Relaxed crystal structures

AgCoF3 (P-1), relaxed in r2SCAN+U:
{"group": "P-1", "cell": {"a": 5.388, "b": 5.412, "c": 6.328, "alpha": 65.13, "beta": 64.6, "gamma": 59.68}, "sites": [["Ag", "2i", 0.1414, 0.1438, 0.0665], ["Co", "2i", 0.3397, 0.3364, 0.486], ["F", "2i", 0.0603, 0.6983, 0.2946], ["F", "2i", 0.3127, 0.536, 0.7136], ["F", "2i", 0.4526, 0.0613, 0.2899]]}

Ag3Co2F7 (Cm), relaxed in r2SCAN+U:
{"group": "Cm", "cell": {"a": 10.637, "b": 3.08, "c": 9.816, "beta": 104.52}, "sites": [["Ag", "2a", 0.253, 0, 0], ["Ag", "2a", 0.8284, 0, 0.3932], ["Ag", "2a", 0.6529, 0, 0.6011], ["Co", "2a", 0.0438, 0, 0.2018], ["Co", "2a", 0.9549, 0, 0.7997], ["F", "2a", 0.9416, 0, 0.0007], ["F", "2a", 0.6637, 0, 0.1667], ["F", "2a", 0.5886, 0, 0.8426], ["F", "2a", 0.4246, 0, 0.2357], ["F", "2a", 0.3211, 0, 0.7588], ["F", "2a", 0.1437, 0, 0.4024], ["F", "2a", 0.9718, 0, 0.6026]]}

Ag3Co2F7 (P1), relaxed in r2SCAN+U:
{"group": "P1", "cell": {"a": 5.661, "b": 3.082, "c": 9.818, "alpha": 92.83, "beta": 103.84, "gamma": 108.86}, "sites": [["Ag", "1a", 0.506, 0.253, 0], ["Ag", "1a", 0.6743, 1.0386, 0.4005], ["Ag", "1a", 0.2796, 0.6433, 0.5999], ["Co", "1a", 0.0959, 0.1069, 0.202], ["Co", "1a", 0.8957, 0.9097, 0.7979], ["F", "1a", 0.8801, 0.9515, -0.0004], ["F", "1a", 0.3296, 0.736, 0.1675], ["F", "1a", 0.1664, 0.5682, 0.8349], ["F", "1a", 0.8632, 0.4776, 0.234], ["F", "1a", 0.6281, 0.2509, 0.7638], ["F", "1a", 0.302, 0.2417, 0.4048], ["F", "1a", 0.9019, 0.8391, 0.5958]]}

Ag3Co2F7 (C2), relaxed in r2SCAN+U:
{"group": "C2", "cell": {"a": 20.273, "b": 4.021, "c": 4.01, "beta": 100.69}, "sites": [["Ag", "2a", 0, 0, 0], ["Ag", "4c", 0.1857, 0.9545, 0.1755], ["Co", "4c", 0.101, 0.4768, 0.598], ["F", "2b", 0, 0.4589, 0.5], ["F", "4c", 0.0966, 0.9776, 0.5989], ["F", "4c", 0.098, 0.4744, 0.0962], ["F", "4c", 0.2013, 0.5187, 0.6999]]}

Ag3Co2F7 (Imm2), relaxed in r2SCAN+U:
{"group": "Imm2", "cell": {"a": 5.443, "b": 18.812, "c": 3.08}, "sites": [["Ag", "2a", 0, 0, 0], ["Ag", "4d", 0, 0.1936, 0.4931], ["Co", "4d", 0, 0.3952, 0.0083], ["F", "2b", 0, 0.5, 0.0321], ["F", "4d", 0, 0.2898, 0.9902], ["F", "8e", 0.2454, 0.1046, 0.0089]]}
